Relaxed structures from a DFT study of the I2 stacking fault on (0001) in a random wurtzite Ga0.5Al0.5N alloy

They can include metastable forms and reference structures, such as a clean host or a free molecule. Learned potentials proposed many of the starting structures, and made any amorphous part.

The alloy (36 Al, 36 Ga and 72 N atoms), relaxed in r2SCAN:
144
Lattice="9.4305 -5.4447 0 0 10.8894 0 1.5718 -0.9075 15.2968" pbc="T T T"
Al 7.868 -4.53 0.293
Al 6.295 -1.831 0.318
Al 9.431 -1.83 0.3
Al 1.569 0.912 0.293
Ga 4.709 0.913 0.315
Ga 7.87 0.907 0.309
Ga 3.122 3.624 0.322
Ga 6.298 3.639 0.31
Ga 9.441 3.641 0.314
Al 1.563 6.345 0.314
Al 4.712 6.355 0.317
Ga 3.134 9.073 0.308
N 6.289 -1.811 2.207
N 9.466 -1.8 2.192
N 1.62 0.879 2.199
N 1.523 6.331 2.212
N 4.699 6.337 2.203
N 7.867 6.306 2.19
N 3.099 9.094 2.248
N 4.722 0.957 2.263
N 7.861 0.968 2.264
N 3.1 3.598 2.277
N 6.33 3.608 2.257
N 9.438 3.636 2.279
Ga 9.446 -3.637 2.826
Al 1.563 4.544 2.839
Al 7.866 4.535 2.845
Al 1.565 -0.897 2.858
Ga 4.707 -0.901 2.87
Ga 7.874 -0.891 2.851
Al 3.142 1.801 2.861
Al 6.288 1.824 2.86
Al 9.439 1.827 2.855
Ga 4.718 4.512 2.873
Ga 6.287 7.245 2.857
Ga 3.122 7.253 2.865
N 1.545 4.569 4.739
N 7.817 4.57 4.743
N 9.431 -3.62 4.773
N 1.607 -0.921 4.765
N 4.679 -0.945 4.823
N 7.894 -0.876 4.805
N 3.182 1.774 4.764
N 6.246 1.829 4.757
N 9.481 1.809 4.761
N 4.75 4.499 4.831
N 6.237 7.238 4.815
N 3.147 7.294 4.822
Ga 7.842 -2.718 5.426
Al 3.143 -0.012 5.415
Ga 6.27 0 5.422
Al 9.447 0.022 5.395
Ga 1.596 2.733 5.395
Al 4.705 2.7 5.419
Ga 7.861 2.724 5.379
Ga 3.151 5.441 5.423
Al 6.281 5.443 5.421
Ga 9.431 5.439 5.4
Al 1.582 8.179 5.4
Al 4.705 8.161 5.44
N 3.178 -0.025 7.319
N 9.442 0.012 7.287
N 4.669 2.681 7.326
N 7.856 2.724 7.327
N 1.62 2.752 7.345
N 6.284 5.489 7.323
N 1.619 8.201 7.294
N 9.395 -5.409 7.352
N 7.813 -2.732 7.385
N 6.236 -0.026 7.377
N 3.194 5.415 7.381
N 4.709 8.164 7.355
Al 3.153 -1.808 7.963
Al 6.263 -1.819 7.977
Ga 9.435 -1.812 7.964
Ga 1.59 0.911 7.968
Al 4.7 0.897 7.979
Ga 7.847 0.893 7.965
Al 3.161 3.626 7.987
Ga 6.263 3.633 7.954
Ga 9.445 3.635 7.966
Ga 1.594 6.367 7.966
Al 4.722 6.363 7.963
Al 7.843 6.357 7.962
N 7.862 6.341 9.847
N 3.097 -1.778 9.866
N 6.275 -1.771 9.868
N 9.484 -1.83 9.91
N 1.62 0.932 9.919
N 4.704 0.904 9.886
N 7.829 0.875 9.908
N 3.149 3.628 9.893
N 6.244 3.596 9.902
N 9.469 3.604 9.91
N 4.676 6.34 9.854
N 1.61 6.385 9.918
Ga 9.449 -5.44 10.528
Ga 7.858 -2.717 10.5
Al 3.15 0.004 10.513
Al 6.265 0.009 10.507
Ga 9.446 0.006 10.536
Al 1.597 2.72 10.513
Al 4.695 2.703 10.503
Ga 7.859 2.715 10.528
Al 3.143 5.435 10.492
Ga 6.274 5.441 10.505
Al 1.589 8.174 10.526
Ga 4.693 8.176 10.503
N 7.854 -2.724 12.437
N 3.145 -0.002 12.422
N 6.285 0.051 12.41
N 1.57 2.669 12.407
N 4.709 2.677 12.4
N 6.282 5.444 12.441
N 3.099 5.459 12.387
N 1.58 8.173 12.433
N 9.474 -5.469 12.48
N 4.669 -2.694 12.451
N 9.435 0.041 12.485
N 7.906 2.708 12.475
Al 3.123 -1.795 13.046
Al 4.706 0.897 13.035
Al 7.856 0.909 13.048
Al 1.577 6.372 13.048
Ga 6.278 -1.793 13.062
Ga 9.443 -1.816 13.074
Al 1.591 0.895 13.063
Ga 3.137 3.627 13.051
Ga 6.285 3.608 13.066
Al 9.453 3.621 13.058
Ga 7.87 6.342 13.091
Ga 4.69 6.353 13.071
N 3.146 -1.767 14.938
N 4.677 0.89 14.934
N 7.859 0.908 14.934
N 9.441 3.673 14.95
N 1.617 6.344 14.946
N 9.432 -1.866 15.024
N 6.328 -1.84 15.005
N 1.578 0.909 14.979
N 3.096 3.65 15.001
N 6.273 3.663 15.01
N 4.706 6.305 15.021
N 7.856 6.345 15.045

The alloy (36 Al, 36 Ga and 72 N atoms), relaxed in r2SCAN:
144
Lattice="9.4305 -5.4447 0 0 10.8894 0 -1.5718 -0.9075 15.2968" pbc="T T T"
Al 7.872 -4.533 0.294
Ga 3.134 -1.815 0.316
Al 6.295 -1.828 0.309
Al 1.568 0.91 0.291
Ga 4.71 0.92 0.318
Ga 7.872 0.906 0.304
Al 0.001 3.611 0.308
Ga 3.12 3.625 0.314
Ga 6.299 3.641 0.316
Al 1.559 6.341 0.32
Al 4.711 6.359 0.312
Ga 0.01 9.082 0.31
N 7.875 -4.59 2.194
N 6.288 -1.806 2.192
N 1.622 0.871 2.195
N 0.036 3.634 2.206
N 1.515 6.32 2.222
N 4.697 6.352 2.197
N 3.103 -1.793 2.262
N 4.723 0.974 2.27
N 7.863 0.966 2.255
N 3.099 3.601 2.261
N 6.329 3.617 2.27
N 0.009 9.073 2.267
Ga 6.295 -3.638 2.833
Ga 7.87 -0.892 2.845
Ga 0.023 1.795 2.846
Al 1.558 -0.905 2.858
Ga 4.716 -0.888 2.864
Al 3.132 1.809 2.85
Al 6.301 1.828 2.866
Al 1.566 4.531 2.856
Ga 4.706 4.527 2.856
Al 7.877 4.529 2.856
Ga 3.112 7.25 2.867
Al 0.003 7.271 2.858
N 3.097 1.828 4.749
N 6.289 -3.624 4.779
N 1.53 -0.939 4.762
N 4.748 -0.878 4.814
N 7.836 -0.88 4.795
N 0.042 1.779 4.805
N 6.334 1.804 4.77
N 1.606 4.506 4.766
N 7.898 4.521 4.764
N 4.673 4.563 4.804
N 3.087 7.238 4.824
N 0.007 7.3 4.765
Ga 4.696 -2.722 5.428
Ga 7.881 -2.718 5.413
Al 0.006 -0.017 5.412
Ga 3.115 -0.003 5.412
Al 6.298 0.02 5.409
Al 1.568 2.718 5.412
Ga 4.714 2.711 5.391
Al 7.875 2.728 5.391
Al 3.124 5.444 5.423
Ga 6.297 5.436 5.409
Ga 0.021 5.453 5.41
Al 1.553 8.172 5.423
N 0.039 -0.027 7.316
N 6.296 0.009 7.298
N 1.53 2.69 7.32
N 4.711 2.718 7.337
N 7.911 2.752 7.287
N 3.136 5.49 7.325
N 1.564 8.168 7.342
N 4.669 -2.734 7.387
N 7.908 -2.696 7.36
N 3.088 -0.027 7.369
N 0.057 5.42 7.37
N 6.257 5.478 7.36
Ga 7.881 -4.538 7.974
Al 3.117 -1.818 7.972
Ga 6.29 -1.816 7.97
Al 1.556 0.902 7.973
Ga 4.7 0.889 7.969
Ga 7.883 0.92 7.963
Al 0.02 3.631 7.984
Ga 3.121 3.636 7.958
Ga 6.305 3.63 7.965
Al 1.579 6.368 7.96
Al 4.7 6.355 7.962
Al 0.011 9.081 7.961
N 4.717 6.34 9.848
N 7.908 -4.514 9.923
N 3.129 -1.77 9.865
N 6.339 -1.831 9.915
N 1.559 0.906 9.883
N 4.683 0.874 9.911
N 7.897 0.939 9.916
N 0.006 3.63 9.891
N 3.1 3.597 9.905
N 6.326 3.602 9.909
N 1.531 6.342 9.852
N -0.047 9.111 9.864
Ga 4.712 -2.717 10.501
Al 7.885 -2.724 10.513
Al 0.007 0.003 10.513
Al 3.12 0.009 10.507
Ga 6.301 0.006 10.536
Al 1.55 2.705 10.504
Ga 4.715 2.714 10.527
Al 7.876 2.728 10.526
Al -0.001 5.436 10.492
Ga 3.128 5.443 10.506
Ga 6.306 5.448 10.527
Ga 1.549 8.176 10.503
N 7.858 -2.777 12.406
N 4.709 -2.724 12.438
N 0.002 -0.003 12.422
N 3.141 0.051 12.41
N 1.565 2.677 12.401
N 7.867 2.728 12.433
N 3.137 5.445 12.443
N -0.044 5.459 12.386
N 6.292 0.041 12.485
N 4.763 2.708 12.474
N 6.331 5.42 12.479
N 1.526 8.195 12.451
Al 1.562 0.896 13.035
Al 4.712 0.91 13.048
Al 7.865 0.927 13.047
Al -0.02 9.094 13.046
Al 7.879 -4.55 13.063
Ga 3.133 -1.792 13.063
Ga 6.302 -1.817 13.072
Ga -0.008 3.627 13.051
Ga 3.142 3.608 13.065
Al 6.309 3.62 13.057
Ga 4.728 6.341 13.091
Ga 1.544 6.354 13.073
N 0.004 -1.769 14.938
N 1.533 0.889 14.933
N 4.716 0.911 14.935
N 6.298 3.672 14.949
N -1.525 6.341 14.944
N 7.865 -4.537 14.979
N 6.292 -1.867 15.023
N 3.182 -1.836 15.007
N -0.051 3.649 15.001
N 3.131 3.666 15.01
N 1.558 6.306 15.024
N 4.715 6.345 15.045

The alloy (36 Al, 36 Ga and 72 N atoms), relaxed in r2SCAN:
144
Lattice="9.4305 -5.4447 0 0 10.8894 0 0 1.8149 15.2965" pbc="T T T"
Al 6.292 -1.828 0.313
Al 1.568 0.912 0.29
Ga 4.709 0.916 0.321
Ga 7.869 0.906 0.303
Al 0.001 3.612 0.306
Ga 3.121 3.622 0.317
Ga 6.3 3.642 0.315
Al 1.562 6.341 0.321
Al 4.713 6.356 0.309
Al 7.871 6.359 0.297
Ga 0.013 9.085 0.31
Ga 3.133 9.072 0.315
N 6.281 -1.804 2.198
N 1.619 0.876 2.192
N 0.036 3.638 2.201
N 1.52 6.322 2.224
N 4.703 6.342 2.191
N 7.873 6.305 2.198
N 4.722 0.966 2.274
N 7.859 0.966 2.253
N 3.1 3.593 2.266
N 6.332 3.617 2.268
N 0.013 9.078 2.269
N 3.097 9.089 2.259
Ga 7.869 -0.892 2.839
Ga 0.022 1.803 2.846
Al 0.002 7.272 2.845
Ga 6.29 7.253 2.841
Ga 4.703 -0.895 2.875
Al 3.132 1.801 2.86
Al 6.296 1.829 2.863
Al 1.568 4.531 2.852
Ga 4.708 4.521 2.859
Al 7.88 4.532 2.854
Ga 3.125 7.242 2.867
Al 1.564 9.994 2.859
N 9.408 1.846 4.743
N 4.663 -0.926 4.829
N 7.861 -0.898 4.785
N 0.038 1.798 4.807
N 3.1 1.776 4.763
N 6.32 1.845 4.762
N 1.612 4.506 4.759
N 7.907 4.532 4.761
N 4.675 4.552 4.809
N 3.177 7.224 4.826
N 6.248 7.287 4.792
N 1.573 10.027 4.766
Ga 7.864 -2.725 5.414
Al 3.123 0.002 5.426
Ga 6.27 0.009 5.425
Al 1.584 2.716 5.407
Ga 4.694 2.707 5.41
Al 7.868 2.738 5.387
Al 3.129 5.431 5.427
Ga 6.295 5.441 5.399
Ga 0.027 5.457 5.398
Ga 1.579 8.178 5.41
Al 4.703 8.169 5.427
Al 0.013 10.892 5.4
N 3.134 -0.002 7.344
N 1.613 2.697 7.313
N 7.867 2.729 7.28
N 3.097 5.406 7.332
N 6.287 5.443 7.343
N 0.05 5.474 7.348
N 4.71 8.211 7.329
N 0.049 10.917 7.294
N 7.827 -2.687 7.364
N 6.241 -0.009 7.383
N 4.663 2.689 7.368
N 1.622 8.142 7.37
Al 6.272 -1.81 7.965
Al 1.582 0.915 7.96
Al 4.689 0.901 7.973
Ga 7.863 0.908 7.964
Ga 0.023 3.633 7.969
Al 3.131 3.62 7.976
Ga 6.273 3.609 7.964
Al 1.589 6.353 7.986
Ga 4.693 6.356 7.959
Ga 7.877 6.356 7.971
Ga 0.019 9.085 7.964
Al 3.148 9.088 7.96
N 6.289 -1.825 9.85
N 1.525 0.945 9.863
N 7.912 0.893 9.91
N 4.701 0.951 9.866
N 3.133 3.626 9.885
N 6.256 3.595 9.907
N 0.05 3.656 9.919
N 4.672 6.32 9.906
N 7.899 6.326 9.914
N 1.577 6.354 9.892
N 0.036 9.106 9.916
N 3.102 9.064 9.852
Ga 7.878 -2.716 10.527
Ga 3.12 0.009 10.502
Ga 6.285 0.007 10.501
Al 1.579 2.726 10.513
Al 4.693 2.73 10.507
Ga 7.873 2.728 10.537
Al 0.026 5.444 10.512
Al 3.122 5.426 10.502
Ga 6.287 5.436 10.527
Al 1.57 8.159 10.492
Ga 4.7 8.166 10.506
Al 0.018 10.896 10.527
N 9.429 -0.054 12.406
N 6.281 -0.001 12.438
N 1.574 2.719 12.422
N 4.714 2.773 12.409
N 3.137 5.399 12.4
N 1.527 8.181 12.387
N 4.709 8.167 12.443
N 0.009 10.895 12.433
N 7.903 -2.747 12.479
N 3.098 0.028 12.45
N 7.863 2.763 12.486
N 6.335 5.429 12.474
Al 1.552 0.927 13.045
Al 3.135 3.618 13.034
Al 6.283 3.633 13.049
Al 0.006 9.094 13.048
Ga 6.3 -1.825 13.091
Ga 4.704 0.93 13.063
Ga 7.873 0.905 13.073
Al 0.02 3.618 13.062
Ga 1.564 6.349 13.051
Ga 4.714 6.329 13.064
Al 7.881 6.343 13.057
Ga 3.116 9.076 13.072
N 1.576 0.955 14.937
N 3.106 3.61 14.932
N 6.286 3.633 14.936
N 7.87 6.396 14.95
N 0.047 9.064 14.946
N 6.287 -1.821 15.045
N 4.752 0.885 15.007
N 7.862 0.855 15.024
N 0.006 3.631 14.978
N 1.523 6.371 15.002
N 4.703 6.385 15.008
N 3.132 9.027 15.022

The alloy (36 Al, 36 Ga and 72 N atoms), relaxed in r2SCAN:
144
Lattice="9.4305 -5.4447 0 0 10.8894 0 -1.5718 0.9075 15.2969" pbc="T T T"
Al 7.871 -4.532 0.294
Al 6.295 -1.83 0.314
Al 1.568 0.911 0.292
Ga 4.708 0.917 0.318
Ga 7.871 0.905 0.304
Al -0.001 3.612 0.305
Ga 3.122 3.625 0.316
Ga 6.297 3.641 0.314
Al 1.561 6.346 0.32
Al 4.711 6.358 0.31
Ga 0.014 9.084 0.311
Ga 3.132 9.074 0.309
N 6.288 -1.811 2.2
N 1.622 0.876 2.197
N 0.035 3.64 2.2
N 1.518 6.333 2.223
N 4.698 6.345 2.193
N 7.876 6.301 2.192
N 3.096 9.097 2.249
N 4.718 0.967 2.271
N 7.86 0.963 2.254
N 3.099 3.602 2.264
N 6.327 3.613 2.27
N 0.016 9.078 2.272
Ga 0.023 1.803 2.841
Al 1.564 4.542 2.844
Al 7.878 4.527 2.847
Ga 6.294 7.242 2.842
Al 1.566 -0.895 2.867
Ga 4.706 -0.898 2.86
Ga 7.871 -0.895 2.851
Al 3.131 1.811 2.86
Al 6.295 1.821 2.863
Ga 4.707 4.525 2.866
Al -0.002 7.274 2.858
Ga 3.122 7.257 2.866
N 1.606 4.537 4.737
N 7.902 4.514 4.74
N 1.58 -0.899 4.778
N 4.672 -0.934 4.799
N 7.864 -0.874 4.8
N 0.045 1.797 4.79
N 3.101 1.833 4.76
N 6.317 1.785 4.756
N 4.675 4.554 4.819
N 6.26 7.222 4.787
N -0.031 7.292 4.758
N 3.171 7.286 4.818
Ga 6.282 -1.826 5.41
Al 1.585 0.898 5.41
Ga 4.703 0.91 5.396
Al 7.872 0.92 5.392
Ga 0.022 3.636 5.418
Al 3.128 3.623 5.383
Ga 6.293 3.627 5.387
Ga 7.873 6.337 5.402
Ga 1.559 6.363 5.406
Al 4.704 6.35 5.407
Al 0.019 9.085 5.382
Al 3.124 9.079 5.414
N 7.908 -4.557 7.348
N 1.575 0.908 7.327
N 4.676 0.873 7.345
N 7.905 0.888 7.293
N 3.091 3.604 7.284
N 6.287 3.621 7.332
N 4.705 6.39 7.304
N 0.052 9.115 7.292
N 3.133 9.079 7.332
N 6.257 -1.851 7.356
N 0.05 3.659 7.374
N 1.521 6.388 7.362
Ga 3.123 5.44 7.944
Al 1.569 8.185 7.944
Al 4.692 8.169 7.944
Ga 7.878 -2.72 7.979
Al 0.022 0.004 7.956
Al 3.123 -0.008 7.952
Ga 6.3 -0.003 7.954
Al 1.572 2.705 7.968
Ga 4.691 2.712 7.954
Ga 7.895 2.73 7.952
Al 0.004 5.45 7.979
Ga 6.288 5.455 7.963
N 1.524 8.155 9.842
N 4.714 8.157 9.834
N 7.909 -2.696 9.931
N -0.044 0.037 9.863
N 3.133 0.046 9.851
N 6.347 -0.017 9.906
N 1.566 2.713 9.882
N 4.678 2.691 9.903
N 7.905 2.754 9.911
N 0.001 5.446 9.892
N 3.1 5.404 9.897
N 6.321 5.421 9.911
Ga 6.303 -3.623 10.528
Ga 4.716 -0.901 10.493
Al 7.885 -0.908 10.526
Al 0.009 1.818 10.52
Al 3.123 1.82 10.515
Ga 6.303 1.823 10.526
Al 1.549 4.516 10.505
Ga 4.713 4.528 10.529
Al 7.875 4.544 10.525
Al -0.001 7.25 10.503
Ga 3.125 7.254 10.493
Ga 1.552 9.991 10.499
N 7.857 -0.96 12.415
N 1.527 -0.879 12.448
N 4.709 -0.909 12.431
N 0.002 1.812 12.426
N 3.142 1.864 12.414
N 1.563 4.491 12.402
N 7.866 4.543 12.432
N -0.045 7.274 12.393
N 3.136 7.26 12.433
N 6.329 -3.654 12.481
N 6.291 1.857 12.48
N 4.762 4.522 12.476
Al -0.02 0.018 13.043
Al 1.562 2.711 13.037
Al 4.712 2.725 13.049
Al 7.863 2.743 13.047
Al 7.877 -2.735 13.065
Ga 3.134 0.021 13.063
Ga 6.298 0 13.072
Ga -0.008 5.442 13.057
Ga 3.142 5.424 13.062
Al 6.308 5.436 13.058
Ga 1.546 8.168 13.07
Ga 4.725 8.157 13.087
N 0.003 0.048 14.935
N 1.533 2.705 14.934
N 4.715 2.725 14.937
N -1.526 8.158 14.945
N 7.865 -2.721 14.98
N 6.289 -0.052 15.022
N 3.183 -0.023 15.007
N -0.049 5.466 15.006
N 3.131 5.48 15.007
N 6.298 5.487 14.951
N 1.56 8.121 15.02
N 4.714 8.16 15.042

The alloy (36 Al, 36 Ga and 72 N atoms), relaxed in r2SCAN:
144
Lattice="9.4305 -5.4447 0 0 10.8894 0 0 -1.8149 15.2968" pbc="T T T"
Al 7.871 -4.532 0.295
Ga 3.132 -1.815 0.309
Al 6.294 -1.831 0.314
Al 1.569 0.911 0.293
Ga 4.707 0.918 0.318
Ga 7.87 0.905 0.303
Al 0 3.612 0.306
Ga 3.122 3.627 0.315
Ga 6.297 3.642 0.315
Al 1.562 6.346 0.32
Al 4.712 6.358 0.308
Ga 0.014 9.084 0.312
N 7.874 -4.59 2.193
N 3.097 -1.792 2.249
N 6.286 -1.812 2.2
N 1.623 0.877 2.198
N 0.036 3.638 2.201
N 1.521 6.333 2.223
N 4.699 6.345 2.19
N 4.717 0.969 2.271
N 7.859 0.963 2.255
N 3.1 3.605 2.263
N 6.326 3.614 2.27
N 0.016 9.076 2.274
Ga 6.291 -3.648 2.843
Ga 7.87 -0.897 2.849
Ga 0.021 1.799 2.841
Al 1.565 4.542 2.844
Al 7.877 4.525 2.848
Al 1.567 -0.895 2.868
Ga 4.706 -0.895 2.861
Al 3.132 1.817 2.86
Al 6.293 1.824 2.863
Ga 4.707 4.528 2.869
Al 0 7.27 2.857
Ga 3.126 7.258 2.866
N 1.604 4.537 4.738
N 7.903 4.508 4.739
N 6.255 -3.667 4.788
N 1.58 -0.899 4.778
N 4.671 -0.927 4.801
N 7.861 -0.878 4.797
N 0.04 1.786 4.791
N 3.102 1.846 4.758
N 6.313 1.793 4.756
N 9.404 1.836 4.757
N 4.675 4.561 4.822
N 3.18 7.291 4.817
Ga 7.865 -4.559 5.402
Al 3.126 -1.807 5.418
Ga 6.278 -1.826 5.41
Al 1.593 0.901 5.403
Ga 4.699 0.917 5.398
Al 7.866 0.917 5.381
Ga 0.019 3.628 5.406
Al 3.127 3.634 5.393
Ga 6.292 3.632 5.396
Ga 1.572 6.365 5.406
Al 4.704 6.353 5.426
Al 0.021 9.074 5.372
N 7.829 -4.576 7.349
N 3.138 -1.81 7.334
N 1.626 0.933 7.31
N 4.669 0.889 7.346
N 7.859 0.898 7.276
N 3.095 3.664 7.302
N 6.283 3.668 7.348
N 4.707 6.354 7.34
N 0.052 9.055 7.274
N 6.249 -1.856 7.356
N 0.045 3.605 7.356
N 1.615 6.389 7.362
Ga 0.028 -0.003 7.949
Ga 7.877 2.727 7.944
Al 3.144 5.449 7.945
Al 4.688 -2.73 7.954
Ga 7.866 -2.736 7.97
Al 3.134 -0.014 7.969
Ga 6.278 -0.01 7.955
Al 1.592 2.717 7.966
Ga 4.689 2.731 7.953
Ga 0.018 5.454 7.968
Al 6.267 5.453 7.953
Al 1.581 8.182 7.958
N 3.096 5.427 9.843
N 6.286 5.439 9.84
N 4.7 -2.675 9.853
N 7.915 -2.743 9.918
N 0.054 0.025 9.908
N 3.134 -0.006 9.883
N 6.255 -0.03 9.904
N 1.579 2.719 9.882
N 4.669 2.69 9.905
N 7.9 2.698 9.897
N 0.038 5.477 9.923
N 1.52 8.21 9.864
Ga 6.283 -3.621 10.5
Al 1.579 -0.902 10.52
Al 4.694 -0.898 10.512
Ga 7.872 -0.903 10.536
Al 0.029 1.81 10.518
Al 3.123 1.795 10.509
Ga 6.288 1.81 10.523
Al 1.568 4.524 10.5
Ga 4.698 4.536 10.501
Ga 7.879 4.544 10.518
Al 0.015 7.267 10.53
Ga 3.118 7.267 10.495
N 6.28 -3.631 12.437
N 1.573 -0.909 12.425
N 4.714 -0.857 12.412
N 0 1.759 12.41
N 3.136 1.769 12.404
N 1.527 4.549 12.391
N 4.709 4.538 12.438
N 0.007 7.265 12.435
N 3.097 7.287 12.445
N 7.862 -0.868 12.487
N 6.336 1.8 12.472
N 7.903 4.512 12.474
Al 3.134 -0.011 13.037
Al 6.284 0.004 13.049
Al 0.004 5.464 13.048
Al 1.552 8.186 13.043
Ga 4.704 -2.701 13.063
Ga 7.871 -2.725 13.072
Al 0.019 -0.014 13.065
Ga 1.564 2.718 13.057
Ga 4.715 2.701 13.061
Al 7.88 2.714 13.058
Ga 3.117 5.446 13.07
Ga 6.3 5.434 13.087
N 1.575 -2.673 14.935
N 3.104 -0.017 14.934
N 6.286 0.004 14.936
N 0.046 5.435 14.946
N 7.862 -2.776 15.023
N 4.754 -2.744 15.007
N 0.006 0.001 14.98
N 1.522 2.744 15.006
N 4.703 2.758 15.005
N 7.87 2.765 14.951
N 3.132 5.399 15.019
N 6.287 5.437 15.041

The alloy (36 Al, 36 Ga and 72 N atoms), relaxed in r2SCAN:
144
Lattice="9.4305 -5.4447 0 0 10.8894 0 1.5718 0.9075 15.297" pbc="T T T"
Al 6.294 -1.83 0.312
Al 9.43 -1.832 0.306
Al 1.569 0.911 0.293
Ga 4.708 0.918 0.318
Ga 7.87 0.905 0.303
Ga 3.122 3.626 0.315
Ga 6.297 3.641 0.315
Ga 9.443 3.638 0.312
Al 1.561 6.345 0.321
Al 4.712 6.359 0.309
Al 7.87 6.357 0.295
Ga 3.133 9.075 0.309
N 6.285 -1.81 2.198
N 9.466 -1.807 2.2
N 1.625 0.876 2.199
N 1.52 6.33 2.225
N 4.7 6.348 2.191
N 7.871 6.3 2.193
N 3.1 9.099 2.249
N 4.718 0.97 2.269
N 7.858 0.963 2.253
N 3.101 3.604 2.263
N 6.326 3.614 2.269
N 9.444 3.63 2.276
Ga 9.451 -3.646 2.836
Ga 7.868 -0.897 2.847
Al 1.566 4.537 2.847
Al 7.874 4.527 2.849
Ga 6.29 7.247 2.847
Ga 4.71 -0.891 2.864
Al 3.136 1.815 2.863
Al 6.293 1.823 2.862
Al 9.428 1.822 2.858
Ga 4.708 4.53 2.865
Ga 3.123 7.259 2.862
Al 1.566 9.991 2.864
N 1.608 4.522 4.744
N 7.895 4.514 4.744
N 9.472 -3.663 4.782
N 4.677 -0.918 4.806
N 7.86 -0.878 4.792
N 3.109 1.842 4.765
N 6.314 1.791 4.753
N 9.401 1.829 4.761
N 4.678 4.568 4.814
N 6.252 7.234 4.796
N 3.171 7.293 4.811
N 1.576 9.982 4.772
Ga 6.281 -1.815 5.432
Ga 9.443 -1.824 5.4
Al 1.592 0.892 5.387
Ga 4.707 0.923 5.422
Al 7.862 0.913 5.387
Al 3.144 3.632 5.399
Ga 6.285 3.63 5.395
Al 9.443 3.626 5.364
Ga 7.864 6.339 5.404
Ga 1.572 6.353 5.4
Al 4.697 6.36 5.417
Al 3.13 9.087 5.405
N 9.401 -1.854 7.347
N 1.627 0.884 7.283
N 7.82 0.871 7.285
N 6.242 3.61 7.344
N 9.431 3.618 7.264
N 3.191 3.658 7.309
N 4.668 6.391 7.318
N 3.188 9.116 7.309
N 6.283 -1.812 7.398
N 4.716 0.918 7.389
N 1.609 6.326 7.351
N 7.853 6.387 7.354
Ga 7.851 2.705 7.942
Ga 9.449 5.443 7.945
Al 7.846 -2.72 7.964
Al 3.155 0.006 7.962
Al 6.277 0.002 7.961
Ga 9.427 -0.01 7.957
Ga 1.598 2.717 7.953
Al 4.703 2.719 7.977
Al 3.158 5.441 7.967
Ga 6.26 5.451 7.959
Ga 1.595 8.179 7.954
Al 4.706 8.179 7.95
N 7.862 -2.733 9.849
N 4.662 8.152 9.847
N 3.093 0.038 9.867
N 9.482 -0.02 9.907
N 6.281 0.052 9.859
N 1.624 2.745 9.91
N 4.704 2.721 9.89
N 7.828 2.689 9.893
N 3.147 5.441 9.883
N 6.239 5.41 9.91
N 9.472 5.415 9.897
N 1.612 8.199 9.913
Ga 9.452 -3.628 10.523
Ga 4.694 -0.897 10.495
Ga 7.857 -0.901 10.503
Al 3.151 1.818 10.52
Al 6.267 1.827 10.513
Ga 9.445 1.819 10.528
Al 1.597 4.532 10.515
Al 4.691 4.519 10.514
Ga 7.86 4.529 10.52
Al 3.137 7.246 10.501
Ga 6.268 7.258 10.501
Al 1.588 9.986 10.53
N 4.671 -0.878 12.446
N 7.853 -0.908 12.438
N 3.145 1.813 12.426
N 6.287 1.868 12.412
N 1.57 4.482 12.407
N 4.707 4.493 12.407
N 3.098 7.272 12.391
N 6.28 7.262 12.439
N 1.579 9.987 12.435
N 9.476 -3.656 12.477
N 9.435 1.856 12.481
N 7.908 4.523 12.471
Al 3.124 0.019 13.044
Al 4.706 2.712 13.037
Al 7.857 2.727 13.048
Al 1.576 8.186 13.048
Ga 7.872 -2.734 13.087
Ga 6.277 0.023 13.062
Ga 9.444 -0.001 13.071
Al 1.591 2.709 13.065
Ga 3.134 5.442 13.057
Ga 6.288 5.424 13.061
Al 9.452 5.435 13.058
Ga 4.688 8.169 13.07
N 3.146 0.048 14.937
N 4.676 2.705 14.934
N 7.858 2.726 14.936
N 1.617 8.157 14.946
N 7.859 -2.729 15.041
N 9.434 -0.053 15.022
N 6.326 -0.021 15.006
N 1.578 2.723 14.981
N 3.093 5.466 15.006
N 6.275 5.481 15.006
N 9.441 5.487 14.951
N 4.703 8.121 15.02
